Relaxed structures from a DFT study of atomic H adsorbed on diamond(111), with one H on each top C atom

They can include metastable forms and reference structures, such as a clean host or a free molecule. Learned potentials proposed many of the starting structures, and made any amorphous part.

A slab (C96H33, net moment 1 μB), relaxed in r2SCAN+rVV10 with the first 48 atoms held:
129
Lattice="10.0616 0 0 -5.0308 8.7136 0 0 0 24" pbc="T T F"
H 1.258 0.726 5
H 3.773 0.726 5
H 6.288 0.726 5
H 8.804 0.726 5
H 0 2.905 5
H 2.515 2.905 5
H 5.031 2.905 5
H 7.546 2.905 5
H -1.258 5.083 5
H 1.258 5.083 5
H 3.773 5.083 5
H 6.288 5.083 5
H -2.515 7.261 5
H 0 7.261 5
H 2.515 7.261 5
H 5.031 7.261 5
C 1.258 0.726 6.101
C 3.773 0.726 6.101
C 6.288 0.726 6.101
C 8.804 0.726 6.101
C 0 2.905 6.101
C 2.515 2.905 6.101
C 5.031 2.905 6.101
C 7.546 2.905 6.101
C -1.258 5.083 6.101
C 1.258 5.083 6.101
C 3.773 5.083 6.101
C 6.288 5.083 6.101
C -2.515 7.261 6.101
C 0 7.261 6.101
C 2.515 7.261 6.101
C 5.031 7.261 6.101
C 0 0 6.615
C 2.515 0 6.615
C 5.031 0 6.615
C 7.546 0 6.615
C -1.258 2.178 6.615
C 1.258 2.178 6.615
C 3.773 2.178 6.615
C 6.288 2.178 6.615
C -2.515 4.357 6.615
C 0 4.357 6.615
C 2.515 4.357 6.615
C 5.031 4.357 6.615
C -3.773 6.535 6.615
C -1.258 6.535 6.615
C 1.258 6.535 6.615
C 3.773 6.535 6.615
C 0 0 8.156
C 2.515 0 8.156
C 5.031 0 8.156
C 7.546 0 8.155
C -1.258 2.178 8.156
C 1.257 2.178 8.156
C 3.773 2.178 8.155
C 6.288 2.178 8.155
C -2.515 4.357 8.156
C 0 4.357 8.155
C 2.515 4.357 8.155
C 5.031 4.357 8.155
C -3.773 6.535 8.156
C -1.258 6.535 8.156
C 1.258 6.535 8.155
C 3.773 6.535 8.155
C 0 1.452 8.668
C 2.515 1.452 8.666
C 5.031 1.452 8.668
C 7.546 1.452 8.668
C -1.258 3.63 8.668
C 1.257 3.631 8.665
C 3.774 3.631 8.665
C 6.288 3.631 8.668
C -2.516 5.809 8.668
C 0 5.809 8.668
C 2.515 5.809 8.668
C 5.031 5.809 8.668
C -3.773 7.987 8.669
C -1.258 7.987 8.668
C 1.258 7.987 8.668
C 3.773 7.987 8.668
C 0 1.452 10.216
C 2.515 1.452 10.217
C 5.031 1.452 10.216
C 7.546 1.452 10.215
C -1.258 3.631 10.216
C 1.257 3.631 10.216
C 3.774 3.631 10.215
C 6.288 3.631 10.216
C -2.516 5.809 10.216
C 0 5.809 10.216
C 2.515 5.809 10.215
C 5.03 5.809 10.216
C -3.773 7.987 10.216
C -1.258 7.988 10.216
C 1.258 7.987 10.215
C 3.773 7.987 10.215
C 1.258 0.727 10.704
C 3.773 0.727 10.704
C 6.288 0.726 10.703
C 8.804 0.726 10.703
C 0 2.904 10.703
C 2.515 2.904 10.687
C 5.03 2.904 10.702
C 7.546 2.904 10.703
C -1.258 5.083 10.703
C 1.258 5.083 10.703
C 3.773 5.083 10.702
C 6.288 5.083 10.703
C -2.515 7.261 10.703
C 0 7.261 10.703
C 2.515 7.261 10.703
C 5.03 7.261 10.703
H 1.259 0.73 11.808
H 3.772 0.729 11.808
H 6.288 0.727 11.807
H 8.804 0.726 11.807
H 0.003 2.904 11.807
H 2.517 2.906 11.816
H 5.027 2.905 11.806
H 7.546 2.904 11.807
H -1.257 5.083 11.807
H 1.258 5.08 11.806
H 3.773 5.08 11.806
H 6.288 5.082 11.807
H -2.515 7.261 11.807
H 0 7.261 11.807
H 2.515 7.261 11.806
H 5.03 7.261 11.807
H 2.518 2.936 13.355

A slab (C96H33, net moment 1 μB), relaxed in r2SCAN+rVV10 with the first 48 atoms held:
129
Lattice="10.0616 0 0 -5.0308 8.7136 0 0 0 24" pbc="T T F"
H 1.258 0.726 5
H 3.773 0.726 5
H 6.288 0.726 5
H 8.804 0.726 5
H 0 2.905 5
H 2.515 2.905 5
H 5.031 2.905 5
H 7.546 2.905 5
H -1.258 5.083 5
H 1.258 5.083 5
H 3.773 5.083 5
H 6.288 5.083 5
H -2.515 7.261 5
H 0 7.261 5
H 2.515 7.261 5
H 5.031 7.261 5
C 1.258 0.726 6.101
C 3.773 0.726 6.101
C 6.288 0.726 6.101
C 8.804 0.726 6.101
C 0 2.905 6.101
C 2.515 2.905 6.101
C 5.031 2.905 6.101
C 7.546 2.905 6.101
C -1.258 5.083 6.101
C 1.258 5.083 6.101
C 3.773 5.083 6.101
C 6.288 5.083 6.101
C -2.515 7.261 6.101
C 0 7.261 6.101
C 2.515 7.261 6.101
C 5.031 7.261 6.101
C 0 0 6.615
C 2.515 0 6.615
C 5.031 0 6.615
C 7.546 0 6.615
C -1.258 2.178 6.615
C 1.258 2.178 6.615
C 3.773 2.178 6.615
C 6.288 2.178 6.615
C -2.515 4.357 6.615
C 0 4.357 6.615
C 2.515 4.357 6.615
C 5.031 4.357 6.615
C -3.773 6.535 6.615
C -1.258 6.535 6.615
C 1.258 6.535 6.615
C 3.773 6.535 6.615
C 0 0 8.155
C 2.515 0 8.155
C 5.031 0 8.155
C 7.546 0 8.155
C -1.258 2.178 8.156
C 1.257 2.179 8.155
C 3.773 2.179 8.155
C 6.289 2.179 8.155
C -2.515 4.357 8.156
C 0 4.357 8.156
C 2.515 4.357 8.155
C 5.031 4.357 8.155
C -3.773 6.535 8.155
C -1.258 6.535 8.156
C 1.258 6.535 8.156
C 3.773 6.535 8.155
C 0 1.452 8.668
C 2.515 1.452 8.666
C 5.031 1.452 8.665
C 7.546 1.452 8.668
C -1.258 3.631 8.668
C 1.258 3.631 8.668
C 3.773 3.631 8.668
C 6.288 3.631 8.668
C -2.516 5.809 8.668
C 0 5.809 8.668
C 2.515 5.809 8.668
C 5.031 5.809 8.668
C -3.773 7.987 8.668
C -1.258 7.987 8.665
C 1.258 7.987 8.668
C 3.773 7.987 8.668
C 0 1.452 10.216
C 2.515 1.452 10.216
C 5.031 1.452 10.216
C 7.546 1.452 10.216
C -1.258 3.631 10.216
C 1.258 3.631 10.216
C 3.773 3.631 10.215
C 6.288 3.631 10.216
C -2.515 5.809 10.216
C 0 5.809 10.216
C 2.515 5.809 10.216
C 5.031 5.809 10.215
C -3.773 7.987 10.216
C -1.258 7.987 10.216
C 1.258 7.987 10.216
C 3.773 7.987 10.216
C 1.258 0.726 10.703
C 3.773 0.726 10.687
C 6.288 0.726 10.703
C 8.804 0.726 10.703
C 0 2.904 10.703
C 2.516 2.905 10.703
C 5.03 2.905 10.703
C 7.546 2.905 10.703
C -1.258 5.083 10.703
C 1.258 5.083 10.703
C 3.773 5.083 10.703
C 6.288 5.083 10.703
C -2.516 7.262 10.703
C 0 7.262 10.703
C 2.515 7.261 10.703
C 5.031 7.261 10.703
H 1.26 0.726 11.807
H 3.773 0.726 11.817
H 6.286 0.726 11.807
H 8.804 0.726 11.807
H 0 2.904 11.807
H 2.517 2.902 11.807
H 5.029 2.902 11.807
H 7.546 2.904 11.807
H -1.258 5.083 11.807
H 1.258 5.083 11.807
H 3.773 5.083 11.807
H 6.288 5.083 11.807
H -2.514 7.263 11.807
H -0.001 7.264 11.807
H 2.515 7.261 11.807
H 5.031 7.261 11.807
H 3.776 0.726 13.327

A slab (C96H33, net moment 1 μB), relaxed in r2SCAN+rVV10 with the first 48 atoms held:
129
Lattice="10.0616 0 0 -5.0308 8.7136 0 0 0 24" pbc="T T F"
H 1.26 0.73 5
H 3.77 0.73 5
H 6.29 0.73 5
H 8.8 0.73 5
H 0 2.9 5
H 2.52 2.9 5
H 5.03 2.9 5
H 7.55 2.9 5
H -1.26 5.08 5
H 1.26 5.08 5
H 3.77 5.08 5
H 6.29 5.08 5
H -2.52 7.26 5
H 0 7.26 5
H 2.52 7.26 5
H 5.03 7.26 5
C 1.26 0.73 6.1
C 3.77 0.73 6.1
C 6.29 0.73 6.1
C 8.8 0.73 6.1
C 0 2.9 6.1
C 2.52 2.9 6.1
C 5.03 2.9 6.1
C 7.55 2.9 6.1
C -1.26 5.08 6.1
C 1.26 5.08 6.1
C 3.77 5.08 6.1
C 6.29 5.08 6.1
C -2.52 7.26 6.1
C 0 7.26 6.1
C 2.52 7.26 6.1
C 5.03 7.26 6.1
C 0 0 6.62
C 2.52 0 6.62
C 5.03 0 6.62
C 7.55 0 6.62
C 1.26 2.18 6.62
C 3.77 2.18 6.62
C 6.29 2.18 6.62
C 8.802 2.18 6.62
C 0 4.36 6.62
C 2.52 4.36 6.62
C 5.03 4.36 6.62
C 7.542 4.36 6.62
C -3.77 6.54 6.62
C -1.26 6.54 6.62
C 1.26 6.54 6.62
C 3.77 6.54 6.62
C 0 0.002 8.159
C 2.517 0.002 8.159
C 5.031 0.002 8.159
C 7.547 0.002 8.159
C -1.258 2.18 8.159
C 1.258 2.18 8.159
C 3.773 2.18 8.159
C 6.289 2.18 8.159
C -2.516 4.359 8.159
C 0 4.359 8.158
C 2.516 4.359 8.159
C 5.031 4.359 8.159
C -3.773 6.538 8.159
C -1.258 6.538 8.159
C 1.258 6.538 8.159
C 3.772 6.538 8.159
C 0 1.454 8.671
C 2.516 1.454 8.672
C 5.031 1.454 8.671
C 7.547 1.454 8.672
C -1.258 3.633 8.671
C 1.258 3.633 8.671
C 3.773 3.633 8.672
C 6.288 3.632 8.669
C -2.515 5.811 8.669
C 0 5.811 8.671
C 2.516 5.811 8.672
C 5.031 5.811 8.668
C -3.772 7.99 8.672
C -1.257 7.989 8.673
C 1.258 7.989 8.672
C 3.774 7.99 8.673
C 0 1.454 10.218
C 2.516 1.454 10.219
C 5.031 1.454 10.219
C 7.546 1.454 10.219
C -1.258 3.633 10.218
C 1.258 3.633 10.218
C 3.773 3.633 10.219
C 6.289 3.632 10.219
C -2.515 5.811 10.219
C 0 5.811 10.219
C 2.516 5.811 10.219
C 5.031 5.812 10.219
C -3.773 7.99 10.219
C -1.257 7.989 10.22
C 1.258 7.989 10.219
C 3.774 7.989 10.22
C 1.258 0.728 10.706
C 3.773 0.728 10.707
C 6.289 0.728 10.707
C 8.804 0.728 10.707
C 0 2.907 10.706
C 2.515 2.907 10.706
C 5.031 2.907 10.707
C 7.547 2.907 10.706
C -1.258 5.085 10.706
C 1.258 5.085 10.706
C 3.773 5.085 10.707
C 6.289 5.085 10.69
C -2.515 7.263 10.707
C 0 7.263 10.707
C 2.516 7.263 10.707
C 5.032 7.263 10.707
H 1.258 0.728 11.81
H 3.773 0.729 11.811
H 6.288 0.729 11.81
H 8.805 0.729 11.81
H 0 2.907 11.809
H 2.515 2.907 11.81
H 5.032 2.908 11.811
H 7.545 2.909 11.81
H -1.26 5.085 11.81
H 1.257 5.084 11.81
H 3.776 5.085 11.811
H 6.288 5.086 11.82
H -2.517 7.261 11.811
H 0.001 7.263 11.811
H 2.516 7.263 11.811
H 5.033 7.261 11.811
H 6.292 5.091 13.326
